Relaxed structures: P63/mmc Tb(0001) on P6/mmm NbB2(0001)

3 cells of Tb(0001) on 4 of NbB2(0001), with [01-10] along [11-20]; the film is strained by −1.6% and −1.6% in the plane and +1.3% along its normal. The learned potential PET-MAD placed the film on the substrate, for up to three pairs of terminations. DFT then relaxed up to 6 Å on each side of the interface, with the rest of the substrate held and the rest of the film rigid, and the same atoms of each slab alone.

The interface (B32Nb16Tb15), relaxed in r2SCAN+rVV10:
63
Lattice="6.1965 0 0 -3.0982 5.3663 0 0 0 38.4" pbc="T T F"
Nb 0.002 0.001 6.676
Nb 3.101 0.001 6.676
Nb -1.547 2.684 6.676
Nb 1.551 2.684 6.676
B 1.549 0.895 8.169
B 4.648 0.895 8.169
B 0 1.788 8.17
B 3.099 1.788 8.17
B 0 3.578 8.169
B 3.099 3.578 8.169
B -1.549 4.471 8.17
B 1.549 4.471 8.17
Nb 0.001 0 9.896
Nb 3.099 0 9.896
Nb -1.548 2.683 9.896
Nb 1.55 2.683 9.896
B 1.549 0.894 11.534
B 4.647 0.894 11.534
B 0 1.789 11.534
B 3.098 1.789 11.534
B 0 3.578 11.534
B 3.098 3.578 11.534
B -1.549 4.472 11.534
B 1.549 4.472 11.534
Nb 0 0 13.193
Nb 3.098 0 13.193
Nb -1.549 2.683 13.193
Nb 1.549 2.683 13.193
B 4.647 0.895 14.846
B 0 1.789 14.846
B 3.099 1.789 14.846
B 0 3.578 14.846
B 3.098 3.578 14.846
B -1.549 4.472 14.846
B 1.55 0.894 14.855
B 1.549 4.472 14.855
Nb 0 0 16.47
Nb 3.098 0 16.473
Nb -1.549 2.683 16.46
Nb 1.549 2.683 16.47
B 1.551 0.894 18.175
B 4.649 0.907 18.172
B -0.014 1.796 18.177
B 3.108 1.797 18.172
B -0.011 3.57 18.173
B 3.112 3.569 18.177
B -1.551 4.459 18.172
B 1.548 4.473 18.175
Tb 0 0 20.061
Tb 1.55 2.683 20.061
Tb -0.001 5.365 20.066
Tb 4.646 2.675 22.95
Tb 1.552 0.885 23.401
Tb 1.544 4.467 23.401
Tb 3.616 0.891 26.078
Tb 0.518 2.68 26.078
Tb 3.616 4.469 26.078
Tb 1.547 0.884 28.975
Tb 4.645 2.672 28.975
Tb 1.547 4.461 28.975
Tb 3.615 0.878 31.744
Tb 0.517 2.666 31.744
Tb 3.615 4.455 31.744

The strained slab of P63/mmc Tb(0001) alone (Tb15), relaxed in r2SCAN+rVV10:
15
Lattice="6.1965 0 0 -3.0982 5.3663 0 0 0 25.6" pbc="T T F"
Tb 3.614 0.871 7.135
Tb 0.515 2.66 7.135
Tb 3.614 4.448 7.135
Tb 1.546 0.876 9.904
Tb 4.644 2.664 9.904
Tb 1.546 4.453 9.904
Tb 3.615 0.882 12.799
Tb 0.517 2.671 12.799
Tb 3.615 4.46 12.799
Tb 1.546 0.875 15.696
Tb 4.644 2.664 15.696
Tb 1.546 4.453 15.696
Tb 3.614 0.869 18.465
Tb 0.515 2.658 18.465
Tb 3.614 4.447 18.465

The interface (B32Nb16Tb15), relaxed in r2SCAN+rVV10:
63
Lattice="6.1965 0 0 -3.0982 5.3663 0 0 0 40.32" pbc="T T F"
B 1.547 0.89 7.287
B 4.646 0.89 7.287
B -0.001 1.786 7.286
B 3.097 1.786 7.286
B -0.002 3.573 7.287
B 3.096 3.573 7.287
B -1.55 4.469 7.286
B 1.548 4.469 7.286
Nb 1.548 2.68 8.919
Nb 4.646 2.68 8.919
Nb -0.001 5.363 8.919
Nb 3.097 5.363 8.919
B 1.548 0.893 10.59
B 4.646 0.893 10.59
B 0 1.787 10.59
B 3.098 1.787 10.59
B -0.001 3.576 10.59
B 3.097 3.576 10.59
B -1.549 4.47 10.59
B 1.549 4.47 10.59
Nb 0 0 12.249
Nb 3.098 0 12.249
Nb -1.549 2.683 12.249
Nb 1.549 2.683 12.249
B 1.549 0.894 13.909
B 4.647 0.894 13.909
B 0 1.789 13.909
B 3.098 1.789 13.909
B 0 3.578 13.909
B 3.098 3.578 13.909
B -1.549 4.472 13.909
B 1.549 4.472 13.909
Nb 0.001 0 15.556
Nb 1.552 2.687 15.556
Nb 4.646 2.68 15.556
Nb -0.002 5.365 15.557
B 1.547 0.896 17.244
B 4.647 0.889 17.239
B 0.004 1.786 17.239
B 3.096 1.787 17.235
B 0.001 3.578 17.235
B 3.099 3.579 17.24
B -1.55 4.472 17.24
B 1.548 4.475 17.243
Nb 4.661 2.658 18.746
Nb 3.073 0.005 18.773
Nb 1.558 2.709 18.771
Nb 3.098 5.36 18.794
Tb 1.125 1.534 21.473
Tb -2.008 3.49 21.49
Tb 1.222 5.168 21.476
Tb 5.27 1.592 24.357
Tb 2.174 3.36 24.355
Tb -0.915 5.159 24.357
Tb 1.14 1.584 27.163
Tb 4.238 3.372 27.163
Tb 1.14 5.161 27.163
Tb 5.268 1.576 30.06
Tb 2.17 3.365 30.06
Tb -0.929 5.154 30.06
Tb 1.139 1.57 32.829
Tb 4.237 3.359 32.829
Tb 1.139 5.148 32.829
